Relaxed point defects in Pt3GaSi5 (Pmn21)

Each is one defect in a periodic cell, named by the atoms that it adds and removes. Nearby atoms may have rearranged, and its site needn't be the most stable one. Unless it was free, the lattice is the bulk crystal's, which may come from another functional.

P in place of one Pt atom (Ga8PPt23Si40), relaxed in r2SCAN:
72
Lattice="0 11.5098 0 8.4284 5.7549 -6.0185 -16.8568 -23.0195 0" pbc="T T T"
P -5.847 -12.998 -6
Pt -5.663 -7.226 -5.99
Pt -2.791 -7.229 -5.99
Pt -2.647 -1.487 -5.973
Pt 2.832 -1.481 -5.986
Pt 2.785 4.283 -5.986
Pt 5.66 4.281 -5.982
Pt 5.722 10.048 -5.989
Si -4.246 -9.077 -5.339
Si -1.333 -3.397 -5.292
Si -4.24 -3.15 -5.306
Si -1.41 2.372 -5.274
Si 1.408 2.367 -5.277
Si 4.237 2.46 -5.302
Si 1.441 8.127 -5.298
Si 6.94 8.075 -5.28
Si 4.266 8.205 -5.302
Si 7.012 13.877 -5.254
Si -7.439 -15.126 -5.214
Si -7.043 -9.1 -5.227
Si -11.21 -17.751 -3.718
Ga -8.424 -12.052 -3.687
Si -11.217 -11.993 -3.715
Ga -8.427 -6.312 -3.68
Si -5.586 -6.226 -3.722
Si -2.832 -6.212 -3.731
Si -2.759 -0.49 -3.737
Ga 0.026 -0.497 -3.738
Ga -0.016 5.243 -3.72
Si 2.805 5.323 -3.737
Si 2.87 11.041 -3.722
Si -5.615 -0.46 -3.592
Pt -4.222 -4.208 -3.099
Pt -4.185 1.458 -3.107
Pt 4.216 7.212 -3.065
Pt 4.235 13.025 -3.056
Pt -9.855 -10.049 -2.967
Pt -6.966 -10.033 -2.978
Pt -6.996 -4.312 -2.952
Pt -1.44 -4.275 -3.008
Pt -1.417 1.491 -2.974
Pt 1.463 1.474 -2.975
Pt 1.439 7.256 -3.007
Pt -9.873 -15.81 -2.943
Si 2.82 3.395 -2.372
Si -11.253 -13.882 -2.266
Si -8.41 -8.236 -2.273
Si -5.553 -8.125 -2.272
Si -8.444 -2.476 -2.275
Si -5.624 -2.407 -2.252
Si -2.774 -2.354 -2.263
Si 0.022 3.317 -2.306
Si -2.786 3.41 -2.277
Si -0.008 9.086 -2.329
Si 2.838 9.145 -2.274
Si -11.198 -8.103 -2.238
Si -15.479 -11.09 -0.768
Si 0.986 6.436 -0.778
Ga -12.615 -16.846 -0.691
Si -9.842 -11.048 -0.712
Si -9.796 -5.289 -0.691
Si -6.977 -5.292 -0.695
Ga -4.192 -5.222 -0.713
Si -7.02 0.467 -0.712
Ga -4.188 0.518 -0.707
Si -1.412 0.466 -0.727
Si -1.469 6.26 -0.7
Ga -12.687 -10.937 -0.646
Pt -8.334 -7.241 -0.073
Pt -8.428 -1.492 -0.064
Pt -0.018 10.014 -0.068
Pt -16.669 -18.768 -0.049

P in place of one Ga atom (Ga7PPt24Si40), relaxed in r2SCAN:
72
Lattice="0 11.5098 0 8.4284 5.7549 -6.0185 -16.8568 -23.0195 0" pbc="T T T"
Pt -5.636 -12.98 -5.999
Pt -8.428 -12.948 -5.99
Pt -5.665 -7.228 -5.981
Pt -2.776 -7.236 -5.976
Pt -2.752 -1.478 -5.998
Pt 2.752 -1.478 -5.998
Pt 2.776 4.274 -5.976
Pt 5.665 4.282 -5.981
Pt 5.636 10.04 -5.999
Si -7.029 -9.156 -5.295
Si -4.221 -9.051 -5.306
Si -7.015 -3.381 -5.278
Si -1.402 -3.392 -5.274
Si -4.207 -3.294 -5.317
Si -1.385 2.369 -5.264
Si 1.385 2.369 -5.264
Si 4.221 2.459 -5.306
Si 1.402 8.117 -5.274
Si 7.015 8.129 -5.278
Si 4.207 8.216 -5.317
Si 7.029 13.863 -5.295
Si -11.205 -17.737 -3.712
Si -11.306 -12.015 -3.74
P -8.428 -12.031 -3.705
Ga -8.428 -6.269 -3.695
Si -5.652 -6.227 -3.712
Si -2.818 -6.222 -3.72
Si -5.551 -0.505 -3.74
Si -2.787 -0.465 -3.724
Ga 0 -0.513 -3.701
Ga 0 5.226 -3.693
Si 2.818 5.287 -3.72
Si 2.787 11.045 -3.724
Pt -4.239 -4.276 -3.087
Pt -4.216 1.491 -3.078
Pt 4.239 7.234 -3.087
Pt 4.216 13.001 -3.078
Pt -9.849 -15.743 -2.978
Pt -9.844 -10.142 -3.003
Pt -7.013 -10.142 -3.003
Pt -1.454 -4.279 -2.977
Pt -7.008 -4.233 -2.978
Pt -1.436 1.492 -2.957
Pt 1.436 1.492 -2.957
Pt 1.454 7.231 -2.977
Si -11.267 -13.873 -2.258
Si -11.208 -8.151 -2.284
Si -8.428 -8.241 -2.303
Si -5.648 -8.151 -2.284
Si -8.428 -2.356 -2.308
Si -5.59 -2.363 -2.258
Si -2.815 -2.361 -2.274
Si -2.826 3.396 -2.274
Si 2.826 3.396 -2.274
Si 0 9.044 -2.3
Si 2.815 9.149 -2.274
Si 0 3.321 -2.212
Si -15.431 -16.793 -0.73
Ga -12.626 -16.744 -0.703
Si -15.457 -11.031 -0.704
Ga -12.646 -10.996 -0.697
Si -9.842 -11.042 -0.694
Si -9.814 -5.269 -0.709
Si -7.043 -5.269 -0.709
Ga -4.231 -5.235 -0.703
Si -7.015 0.468 -0.694
Ga -4.211 0.514 -0.697
Si -1.399 0.479 -0.704
Si -1.426 6.226 -0.73
Pt -8.428 -7.256 -0.072
Pt -8.428 -1.47 -0.067
Pt 0 10.025 -0.069

P in place of one Si atom (Ga8PPt24Si39), relaxed in r2SCAN:
72
Lattice="0 11.5098 0 8.4284 5.7549 -6.0185 -16.8568 -23.0195 0" pbc="T T T"
Pt -5.655 -12.988 -5.981
Pt -5.669 -7.225 -5.975
Pt -2.78 -7.237 -5.975
Pt -2.767 -1.472 -5.985
Pt 2.767 -1.472 -5.985
Pt 2.78 4.273 -5.975
Pt 5.669 4.285 -5.975
Pt 5.655 10.031 -5.981
Si -7.037 -9.152 -5.282
Si -4.226 -9.045 -5.297
Si -7.03 -3.392 -5.291
Si -1.397 -3.394 -5.282
Si -4.208 -3.29 -5.304
Si -1.404 2.365 -5.27
Si 1.404 2.365 -5.27
Si 4.226 2.465 -5.297
Si 1.397 8.116 -5.282
Si 7.03 8.118 -5.291
Si 4.208 8.22 -5.304
Si 7.037 13.868 -5.282
Ga 0 5.225 -3.756
Si -11.227 -17.715 -3.71
Ga -8.428 -12.06 -3.73
Si -11.25 -11.988 -3.718
Ga -8.428 -6.266 -3.704
Si -5.63 -6.205 -3.71
Si -2.815 -6.232 -3.713
Si -5.607 -0.478 -3.718
Si -2.809 -0.472 -3.717
Ga 0 -0.515 -3.704
Si 2.815 5.277 -3.713
Si 2.809 11.038 -3.717
Pt -4.209 -4.267 -3.075
Pt -4.231 1.489 -3.071
Pt 4.209 7.243 -3.075
Pt 4.231 12.999 -3.071
Pt -9.867 -15.753 -2.971
Pt -9.86 -10.059 -2.975
Pt -6.997 -10.059 -2.975
Pt -1.44 -4.289 -2.981
Pt -6.989 -4.243 -2.971
Pt -1.451 1.474 -2.977
Pt 1.451 1.474 -2.977
Pt 1.44 7.221 -2.981
Si -11.294 -13.868 -2.253
Si -8.428 -8.223 -2.3
Si -11.226 -8.116 -2.272
Si -5.631 -8.116 -2.272
P -8.428 -2.438 -2.315
Si -5.563 -2.358 -2.253
Si -2.797 -2.363 -2.266
Si 0 3.293 -2.307
Si -2.82 3.386 -2.264
Si 2.82 3.386 -2.264
Si 0 9.044 -2.304
Si 2.797 9.147 -2.266
Si -15.452 -16.794 -0.718
Ga -12.646 -16.744 -0.689
Si -15.452 -11.036 -0.716
Ga -12.642 -10.993 -0.686
Si -9.837 -11.047 -0.707
Si -9.83 -5.277 -0.708
Si -7.027 -5.277 -0.708
Ga -4.211 -5.235 -0.689
Si -7.02 0.463 -0.707
Ga -4.214 0.517 -0.686
Si -1.405 0.473 -0.716
Si -1.405 6.225 -0.718
Pt -8.428 -7.245 -0.07
Pt -8.428 -1.503 -0.084
Pt 0 4.274 -0.077
Pt 0 10.027 -0.071
